Relaxed structures: Fddd TiGe2(111) on Fm-3m TiN(100)

3 cells of TiGe2(111) on 8 of TiN(100), with [01-1] along [011]; the film is strained by +0.9% and −2.4% in the plane and +0.9% along its normal. The learned potential PET-MAD placed the film on the substrate, for up to three pairs of terminations. DFT then relaxed up to 6 Å on each side of the interface, with the rest of the substrate held and the rest of the film rigid, and the same atoms of each slab alone.

The interface (36 Ge, 48 N and 66 Ti atoms), relaxed in r2SCAN+rVV10:
150
Lattice="-5.9858 0 0 -2.9929 -11.9716 0 0 0 38.4" pbc="T T F"
N -5.984 -8.979 7.229
N -2.991 -8.979 7.229
N -5.984 -5.986 7.229
N -2.991 -5.986 7.229
N -5.984 -2.993 7.229
N -2.991 -2.993 7.229
N -5.984 0 7.229
N -2.991 0 7.229
Ti -7.482 -10.478 7.412
Ti -4.489 -10.478 7.412
Ti -7.482 -7.485 7.412
Ti -4.489 -7.485 7.412
Ti -4.489 -4.492 7.412
Ti -1.496 -4.492 7.412
Ti -4.489 -1.499 7.412
Ti -1.496 -1.499 7.412
N -7.482 -10.477 9.393
N -4.49 -10.477 9.393
Ti -5.988 -8.981 9.413
Ti -2.995 -8.981 9.413
N -7.482 -7.484 9.393
N -4.49 -7.484 9.393
Ti -5.988 -5.988 9.413
Ti -2.995 -5.988 9.413
N -4.49 -4.491 9.393
N -1.497 -4.491 9.393
Ti -5.988 -2.995 9.413
Ti -2.995 -2.995 9.413
N -4.49 -1.498 9.393
N -1.497 -1.498 9.393
Ti -2.995 -0.002 9.413
Ti -0.002 -0.002 9.413
Ti -7.485 -10.475 11.493
Ti -4.492 -10.475 11.493
N -5.986 -8.98 11.523
N -2.993 -8.98 11.523
Ti -7.485 -7.482 11.493
Ti -4.492 -7.482 11.493
N -5.986 -5.987 11.523
N -2.993 -5.987 11.523
Ti -4.492 -4.49 11.493
Ti -1.499 -4.49 11.493
N -5.986 -2.994 11.523
N -2.993 -2.994 11.523
Ti -4.492 -1.497 11.493
Ti -1.499 -1.497 11.493
N -2.993 -0.001 11.523
N -0.001 -0.001 11.523
N -7.485 -10.478 13.609
N -4.492 -10.477 13.609
Ti -5.989 -8.983 13.649
Ti -2.995 -8.98 13.648
N -7.485 -7.484 13.602
N -4.492 -7.484 13.601
Ti -5.989 -5.986 13.64
Ti -2.994 -5.983 13.643
N -4.492 -4.488 13.6
N -1.498 -4.487 13.602
Ti -5.99 -2.99 13.638
Ti -2.992 -2.989 13.636
N -4.493 -1.496 13.608
N -1.5 -1.496 13.608
Ti -2.996 -0.004 13.644
Ti -0.005 -0.005 13.641
Ti -7.484 -10.475 15.741
Ti -4.5 -10.477 15.737
N -2.998 -8.983 15.745
Ti -7.483 -7.487 15.718
Ti -4.497 -7.488 15.721
N -5.988 -5.984 15.739
Ti -4.487 -4.491 15.724
Ti -1.506 -4.487 15.721
Ti -4.494 -1.491 15.743
Ti -1.496 -1.494 15.739
N -2.997 -11.968 15.773
N -5.989 -8.981 15.77
N -2.998 -5.988 15.76
N -5.989 -2.995 15.767
N -2.997 -2.987 15.769
N -2.998 -0.002 15.764
Ti -5.992 -11.953 17.834
N -4.501 -10.483 17.823
Ti -5.986 -8.97 17.837
Ti -2.994 -8.945 17.792
N -7.487 -7.468 17.834
N -4.495 -7.472 17.837
Ti -6.005 -6.011 17.776
Ti -2.996 -5.973 17.8
N -4.479 -4.491 17.778
N -1.509 -4.478 17.796
Ti -5.984 -3.013 17.817
Ti -3 -3.003 17.831
N -4.513 -1.504 17.776
N -1.486 -1.515 17.819
Ti -0.014 -0.007 17.848
N -7.478 -10.478 17.858
Ge -5.815 -5.098 20.295
Ge -3.083 -1.214 20.265
Ge -2.943 -9.315 20.404
Ge -2.912 -5.023 20.729
Ge -5.86 -1.032 20.661
Ge -5.842 -9.048 20.752
Ti -7.54 -7.193 21.265
Ti -4.599 -11.236 21.361
Ti -4.567 -3.165 21.395
Ti -1.649 -2.473 22.285
Ti -7.626 -10.457 22.402
Ti -4.667 -6.491 22.36
Ge -6.703 -4.837 22.626
Ge -3.706 -8.818 22.696
Ge -3.663 -0.833 22.689
Ge -6.589 -8.095 23.513
Ge -3.57 -4.104 23.542
Ge -0.556 -0.127 23.518
Ge -2.614 -6.487 23.933
Ge -5.619 -2.504 23.932
Ge -5.579 -10.483 23.954
Ge -2.623 -9.656 24.915
Ge -5.619 -5.658 24.889
Ge -2.626 -1.682 24.909
Ti -4.614 -8.015 25.246
Ti -1.616 -4.036 25.256
Ti -4.604 -0.037 25.258
Ti -4.563 -11.222 26.21
Ti -7.556 -7.231 26.21
Ti -4.563 -3.241 26.21
Ge -6.57 -9.602 26.509
Ge -3.577 -5.612 26.509
Ge -0.585 -1.621 26.509
Ge -3.534 -8.779 27.515
Ge -6.526 -4.788 27.515
Ge -3.534 -0.798 27.515
Ge -8.584 -11.2 27.904
Ge -5.591 -7.21 27.904
Ge -2.598 -3.219 27.904
Ge -5.501 -10.411 28.687
Ge -2.508 -6.42 28.687
Ge -5.501 -2.429 28.687
Ti -7.532 -8.807 29.2
Ti -4.54 -4.816 29.2
Ti -1.547 -0.826 29.2
Ti -4.489 -8.093 30.06
Ti -1.496 -4.102 30.06
Ti -4.489 -0.112 30.06
Ge -3.342 -10.406 30.542
Ge -6.335 -6.415 30.542
Ge -3.342 -2.425 30.542
Ge -5.887 -10.26 31.144
Ge -2.894 -6.27 31.144
Ge -5.887 -2.279 31.144

The strained slab of Fddd TiGe2(111) alone (36 Ge and 18 Ti atoms), relaxed in r2SCAN+rVV10:
54
Lattice="-5.9858 0 0 -2.9929 -11.9716 0 0 0 24" pbc="T T F"
Ge -3.311 -8.931 6.555
Ge -6.303 -4.941 6.555
Ge -3.31 -0.95 6.555
Ge -5.854 -8.803 7.151
Ge -2.861 -4.812 7.151
Ge -5.854 -0.822 7.151
Ti -4.694 -11.12 7.658
Ti -7.687 -7.13 7.658
Ti -4.694 -3.139 7.658
Ti -7.642 -10.425 8.532
Ti -4.649 -6.434 8.532
Ti -1.656 -2.443 8.533
Ge -3.679 -8.795 9.004
Ge -6.672 -4.804 9.004
Ge -3.679 -0.814 9.004
Ge -6.586 -8.049 9.806
Ge -3.593 -4.058 9.806
Ge -0.6 -0.068 9.806
Ge -5.635 -10.432 10.209
Ge -2.642 -6.441 10.209
Ge -5.635 -2.451 10.209
Ge -2.629 -9.641 11.203
Ge -5.622 -5.65 11.203
Ge -2.629 -1.66 11.203
Ti -4.626 -8.01 11.514
Ti -1.633 -4.02 11.514
Ti -4.626 -0.029 11.514
Ti -4.58 -11.183 12.493
Ti -7.573 -7.192 12.493
Ti -4.58 -3.201 12.493
Ge -6.588 -9.563 12.792
Ge -3.595 -5.572 12.792
Ge -0.602 -1.582 12.792
Ge -3.551 -8.739 13.797
Ge -6.544 -4.749 13.797
Ge -3.551 -0.758 13.797
Ge -8.601 -11.161 14.186
Ge -5.608 -7.171 14.186
Ge -2.615 -3.18 14.186
Ge -5.518 -10.371 14.97
Ge -2.525 -6.381 14.97
Ge -5.518 -2.39 14.97
Ti -7.55 -8.768 15.482
Ti -4.557 -4.777 15.482
Ti -1.564 -0.786 15.482
Ti -4.506 -8.053 16.342
Ti -1.513 -4.063 16.342
Ti -4.506 -0.072 16.342
Ge -3.359 -10.366 16.825
Ge -6.352 -6.376 16.825
Ge -3.359 -2.385 16.825
Ge -5.904 -10.221 17.426
Ge -2.911 -6.23 17.426
Ge -5.904 -2.24 17.426
